Relaxed structures: Im-3m W(110) on P-1 HfZrO4(101) [baddeleyite (-101)]

10 cells of W(110) on 2 of HfZrO4(101), with [1-15] along [11-1]; the film is strained by +4.2% and −4.8% in the plane and +0.7% along its normal. The learned potential PET-MAD placed the film on the substrate, for up to three pairs of terminations. DFT then relaxed up to 6 Å on each side of the interface, with the rest of the substrate held and the rest of the film rigid, and the same atoms of each slab alone.

The interface (Hf20O80W60Zr20), relaxed in r2SCAN+rVV10:
180
Lattice="-5.1926 6.738 0 -5.1945 -6.738 0 0 0 46.08" pbc="T T F"
O -5.54 -5.883 6.771
O -5.539 0.855 6.771
O -6.37 -2.902 7.694
Zr -5.312 -0.936 7.715
O -6.369 3.836 7.694
Zr -5.311 5.802 7.715
O -3.898 -2.549 7.909
O -3.897 4.189 7.909
Zr -5.045 -4.414 8.094
Zr -5.044 2.324 8.094
O -9.373 0.339 8.759
O -4.179 0.339 8.759
O -6.827 -0.717 8.948
O -1.633 -0.717 8.948
Hf -7.578 -2.7 9.391
Hf -2.384 -2.699 9.391
O -6.473 -4.698 9.6
O -6.472 2.04 9.6
O -3.785 -4.222 9.929
O -3.784 2.516 9.929
Hf -7.94 0.568 10.142
Hf -2.746 0.568 10.142
O -8.602 -1.395 10.669
O -3.409 -1.395 10.669
O -6.025 -2.525 10.86
O -6.024 4.213 10.86
Zr -5.364 -4.417 11.526
Zr -5.363 2.321 11.526
O -6.402 0.323 11.676
O -1.208 0.323 11.676
O -9.065 0.786 11.925
O -3.871 0.786 11.925
Zr -4.927 -1.217 12.03
Zr -4.926 5.521 12.03
O -4.278 -3.143 12.702
O -4.277 3.595 12.702
O -6.884 -4.252 12.893
O -6.883 2.486 12.893
Hf -7.534 0.533 13.504
Hf -2.34 0.533 13.504
O -6.5 -1.451 13.652
O -1.306 -1.45 13.652
O -8.992 -0.964 13.907
O -3.799 -0.964 13.907
Hf -7.958 -2.948 14.055
Hf -2.765 -2.948 14.055
O -8.608 1.837 14.666
O -3.414 1.837 14.666
O -6.02 0.728 14.857
O -0.827 0.728 14.857
Zr -5.375 -1.217 15.502
Zr -5.374 5.521 15.502
O -6.428 -3.198 15.642
O -6.427 3.54 15.642
O -3.883 -2.722 15.885
O -3.882 4.016 15.885
Zr -4.937 -4.703 16.025
Zr -4.936 2.035 16.025
O -9.484 0.089 16.67
O -4.29 0.089 16.67
O -6.897 -1.02 16.861
O -1.703 -1.02 16.861
Hf -7.547 -2.972 17.472
Hf -2.353 -2.972 17.472
O -6.513 -4.956 17.62
O -6.512 1.782 17.62
O -3.812 -4.47 17.875
O -3.811 2.268 17.875
Hf -7.97 0.285 18.023
Hf -2.777 0.285 18.023
O -8.621 -1.668 18.635
O -3.427 -1.668 18.635
O -6.034 -2.777 18.825
O -6.033 3.961 18.825
Zr -5.388 -4.722 19.471
Zr -5.387 2.016 19.471
O -6.441 0.034 19.61
O -1.247 0.034 19.61
O -9.089 0.511 19.853
O -3.895 0.511 19.853
Zr -4.949 -1.471 19.993
Zr -4.948 5.267 19.993
O -4.303 -3.416 20.638
O -4.302 3.322 20.638
O -6.909 2.213 20.829
O -1.715 2.213 20.829
Hf -7.562 0.273 21.457
Hf -2.385 0.267 21.453
O -6.504 -1.68 21.609
O -6.517 4.985 21.602
O -9.012 -1.251 21.822
O -3.838 -1.227 21.848
Hf -2.8 -3.228 21.993
Hf -2.791 3.516 21.984
O -8.695 1.596 22.511
O -3.499 1.574 22.594
O -0.947 0.406 22.852
O -6.192 0.449 23.014
Zr -5.388 5.207 23.432
Zr -5.37 -1.472 23.461
O -6.439 -3.377 23.554
O -6.453 3.199 23.641
O -3.866 -2.948 23.842
O -3.87 3.714 23.834
Zr -4.98 -4.959 23.934
Zr -4.942 1.762 24.09
O -9.4 -0.184 24.362
O -4.193 -0.152 24.554
O -1.544 -1.404 24.975
O -6.622 -1.365 25.145
Hf -7.529 -3.248 25.423
O -1.332 1.603 25.395
Hf -7.591 3.412 25.461
O -3.778 -4.812 25.587
Hf -8 0.047 25.767
Hf -2.636 0.115 25.783
O -6.464 1.587 25.847
O -3.799 2.058 25.93
O -8.886 -1.888 26.211
O -3.549 -1.974 26.614
W -6.406 1.552 28.059
W -3.774 2.089 28.083
W -3.868 4.926 28.103
W -6.372 -3.908 28.339
W -3.853 -3.175 28.275
W -6.378 -1.212 28.337
W -3.763 -0.539 28.321
W -1.163 0.147 28.425
W -9.031 0.898 28.4
W -6.398 4.223 28.381
W -5.095 3.193 30.434
W -7.728 -2.881 30.472
W -5.121 -2.183 30.517
W -2.532 -1.529 30.533
W -7.695 -0.173 30.455
W -5.116 0.535 30.477
W -2.534 1.183 30.526
W -7.703 2.531 30.521
W -5.098 -4.874 30.568
W -5.106 5.903 30.571
W -6.402 1.517 32.741
W -3.807 4.879 32.749
W -6.412 -3.87 32.77
W -3.808 -3.196 32.779
W -6.415 -1.18 32.751
W -3.818 -0.502 32.768
W -1.222 0.168 32.77
W -8.996 0.845 32.78
W -3.813 2.188 32.76
W -6.408 4.204 32.771
W -5.113 -4.884 35.025
W -7.709 -2.862 35.025
W -5.112 -2.189 35.025
W -2.516 -1.515 35.025
W -7.709 -0.167 35.025
W -5.112 0.507 35.025
W -2.515 1.18 35.025
W -7.708 2.528 35.025
W -5.112 3.202 35.025
W -5.111 5.897 35.025
W -6.407 -3.875 37.265
W -3.81 -3.201 37.265
W -6.407 -1.18 37.265
W -3.81 -0.506 37.265
W -1.213 0.168 37.265
W -9.003 0.842 37.265
W -6.407 1.516 37.265
W -3.81 2.189 37.265
W -6.406 4.211 37.265
W -3.809 4.885 37.265
W -5.106 -4.889 39.432
W -7.703 -2.867 39.432
W -5.106 -2.193 39.432
W -2.509 -1.52 39.432
W -7.703 -0.172 39.432
W -5.106 0.502 39.432
W -2.509 1.175 39.432
W -7.702 2.523 39.432
W -5.105 3.197 39.432
W -5.105 5.892 39.432

The strained slab of Im-3m W(110) alone (W60), relaxed in r2SCAN+rVV10:
60
Lattice="-5.1926 6.738 0 -5.1945 -6.738 0 0 0 25.6" pbc="T T F"
W -6.414 -3.894 7.213
W -3.817 -3.22 7.212
W -6.414 -1.199 7.212
W -3.817 -0.525 7.213
W -1.22 0.149 7.212
W -9.01 0.823 7.212
W -6.413 1.497 7.212
W -3.816 2.17 7.212
W -6.412 4.192 7.213
W -3.816 4.866 7.212
W -5.118 -4.903 9.406
W -7.715 -2.881 9.406
W -5.118 -2.208 9.406
W -2.521 -1.534 9.406
W -7.714 -0.186 9.406
W -5.117 0.488 9.406
W -2.52 1.161 9.406
W -7.714 2.509 9.406
W -5.117 3.183 9.406
W -5.117 5.878 9.406
W -6.417 -3.892 11.666
W -3.82 -3.218 11.666
W -6.416 -1.197 11.666
W -3.819 -0.523 11.666
W -1.223 0.151 11.666
W -9.013 0.825 11.666
W -6.416 1.498 11.666
W -3.819 2.172 11.666
W -6.416 4.194 11.666
W -3.819 4.867 11.666
W -5.12 -4.902 13.926
W -7.716 -2.88 13.926
W -5.119 -2.207 13.926
W -2.522 -1.533 13.926
W -7.716 -0.185 13.926
W -5.119 0.489 13.926
W -2.522 1.162 13.926
W -7.715 2.51 13.926
W -5.118 3.184 13.926
W -5.118 5.879 13.926
W -6.414 -3.893 16.166
W -3.817 -3.219 16.166
W -6.414 -1.198 16.166
W -3.817 -0.524 16.166
W -1.22 0.15 16.166
W -9.01 0.824 16.166
W -6.413 1.498 16.166
W -3.816 2.171 16.166
W -6.413 4.193 16.166
W -3.816 4.867 16.166
W -5.113 -4.907 18.333
W -7.71 -2.885 18.333
W -5.113 -2.212 18.333
W -2.516 -1.538 18.333
W -7.709 -0.19 18.333
W -5.112 0.484 18.333
W -2.515 1.157 18.333
W -7.709 2.505 18.333
W -5.112 3.179 18.333
W -5.112 5.874 18.333

The interface (Hf20O80W60Zr20), relaxed in r2SCAN+rVV10:
180
Lattice="-5.1926 6.738 0 -5.1945 -6.738 0 0 0 46.08" pbc="T T F"
O -7.33 -0.894 6.757
O -2.136 -0.894 6.757
O -6.521 -4.644 7.658
Hf -7.572 -2.681 7.684
Hf -2.378 -2.681 7.684
O -6.52 2.094 7.658
O -3.775 -4.301 7.864
O -3.774 2.437 7.864
Hf -7.829 0.579 8.066
Hf -2.635 0.579 8.066
O -8.726 -1.416 8.697
O -3.533 -1.416 8.697
O -6.084 -2.471 8.927
O -6.083 4.267 8.927
Zr -5.306 -4.444 9.36
Zr -5.305 2.293 9.36
O -6.433 0.296 9.57
O -1.24 0.296 9.57
O -9.071 0.764 9.887
O -3.878 0.764 9.887
Zr -4.939 -1.182 10.111
Zr -4.938 5.556 10.111
O -4.269 -3.14 10.647
O -4.268 3.598 10.647
O -6.863 -4.274 10.85
O -6.862 2.464 10.85
Hf -7.533 0.568 11.476
Hf -2.339 0.568 11.476
O -6.513 -1.433 11.639
O -1.319 -1.433 11.639
O -8.999 -0.957 11.903
O -3.806 -0.957 11.903
Hf -7.954 -2.972 12.009
Hf -2.76 -2.972 12.009
O -8.608 1.837 12.65
O -3.414 1.837 12.65
O -6.02 0.728 12.841
O -0.827 0.728 12.841
Zr -5.375 -1.217 13.486
Zr -5.374 5.521 13.486
O -6.428 -3.198 13.626
O -6.427 3.54 13.626
O -3.883 -2.722 13.869
O -3.882 4.016 13.869
Zr -4.937 -4.703 14.009
Zr -4.936 2.035 14.009
O -9.484 0.089 14.654
O -4.29 0.089 14.654
O -6.897 -1.02 14.845
O -1.703 -1.02 14.845
Hf -7.547 -2.972 15.456
Hf -2.353 -2.972 15.456
O -6.513 -4.956 15.604
O -6.512 1.782 15.604
O -3.812 -4.47 15.859
O -3.811 2.268 15.859
Hf -7.97 0.285 16.007
Hf -2.777 0.285 16.007
O -8.621 -1.668 16.619
O -3.427 -1.668 16.619
O -6.034 -2.777 16.809
O -6.033 3.961 16.809
Zr -5.388 -4.722 17.455
Zr -5.387 2.016 17.455
O -6.441 0.034 17.594
O -1.247 0.034 17.594
O -9.089 0.511 17.837
O -3.895 0.511 17.837
Zr -4.949 -1.471 17.977
Zr -4.948 5.267 17.977
O -4.303 -3.416 18.622
O -4.302 3.322 18.622
O -6.909 2.213 18.813
O -1.715 2.213 18.813
Hf -7.559 0.26 19.424
Hf -2.366 0.26 19.424
O -6.525 -1.723 19.572
O -1.331 -1.723 19.572
O -9.018 -1.237 19.827
O -3.824 -1.237 19.827
Hf -2.79 -3.221 19.975
Hf -2.789 3.517 19.975
O -8.633 1.565 20.587
O -3.44 1.565 20.587
O -6.046 0.456 20.777
O -0.852 0.456 20.777
Zr -5.398 -1.475 21.435
Zr -5.38 5.253 21.43
O -6.469 -3.421 21.587
O -6.455 3.24 21.574
O -3.92 -3.009 21.784
O -3.899 3.756 21.808
Zr -4.961 -4.978 21.939
Zr -4.952 1.759 21.947
O -4.249 -0.151 22.482
O -9.445 -0.174 22.579
O -1.632 -1.34 22.833
O -6.77 -1.299 23.019
Hf -7.603 -3.227 23.424
Hf -7.582 3.448 23.387
O -1.358 1.592 23.507
O -6.539 1.436 23.601
O -3.879 -4.769 23.809
O -3.885 2.047 23.808
Hf -2.791 0.026 23.907
Hf -8.023 0.01 24.073
O -3.55 -1.94 24.327
O -8.769 -1.907 24.512
O -6.25 3.578 24.915
O -6.38 -3.128 25.101
Zr -5.467 -5.007 25.398
O -1.297 -0.148 25.388
Zr -5.4 1.665 25.441
O -4.017 0.178 25.528
Zr -4.986 -1.705 25.713
Zr -5.147 5.095 25.747
O -6.548 -0.156 25.84
O -9.179 0.298 25.903
O -4.104 -3.639 26.2
O -4.244 3.029 26.615
W -6.588 -0.195 28.029
W -3.933 -3.562 28.088
W -9.214 0.338 28.063
W -6.615 -2.961 28.328
W -1.429 1.079 28.324
W -3.946 1.815 28.266
W -4.033 4.455 28.309
W -1.449 -1.602 28.409
W -3.97 -0.853 28.385
W -6.595 2.476 28.37
W -5.299 -1.92 30.44
W -7.896 1.444 30.418
W -5.266 -4.63 30.458
W -7.878 -1.213 30.465
W -5.29 0.783 30.509
W -2.679 2.807 30.504
W -5.269 3.462 30.519
W -5.265 6.173 30.51
W -2.693 -2.582 30.555
W -2.701 0.116 30.553
W -3.993 -3.607 32.734
W -6.579 -2.928 32.737
W -6.591 -0.231 32.726
W -9.18 0.44 32.746
W -1.384 -1.58 32.757
W -3.997 -0.903 32.766
W -1.389 1.12 32.757
W -3.992 1.794 32.765
W -6.585 2.457 32.757
W -3.981 4.488 32.754
W -5.285 -4.61 35.011
W -2.688 -2.588 35.011
W -5.285 -1.915 35.011
W -7.881 -1.241 35.011
W -2.687 0.107 35.011
W -5.284 0.781 35.011
W -7.881 1.454 35.011
W -2.687 2.802 35.011
W -5.284 3.476 35.011
W -5.283 6.171 35.011
W -3.983 -3.597 37.251
W -6.579 -2.924 37.251
W -1.386 -1.576 37.251
W -3.982 -0.902 37.251
W -6.579 -0.228 37.251
W -9.176 0.445 37.251
W -1.385 1.119 37.251
W -3.982 1.793 37.251
W -6.579 2.467 37.251
W -3.982 4.488 37.251
W -5.279 -4.605 39.418
W -2.682 -2.583 39.418
W -5.278 -1.91 39.418
W -7.875 -1.236 39.418
W -2.681 0.112 39.418
W -5.278 0.785 39.418
W -7.875 1.459 39.418
W -2.681 2.807 39.418
W -5.277 3.481 39.418
W -5.277 6.176 39.418
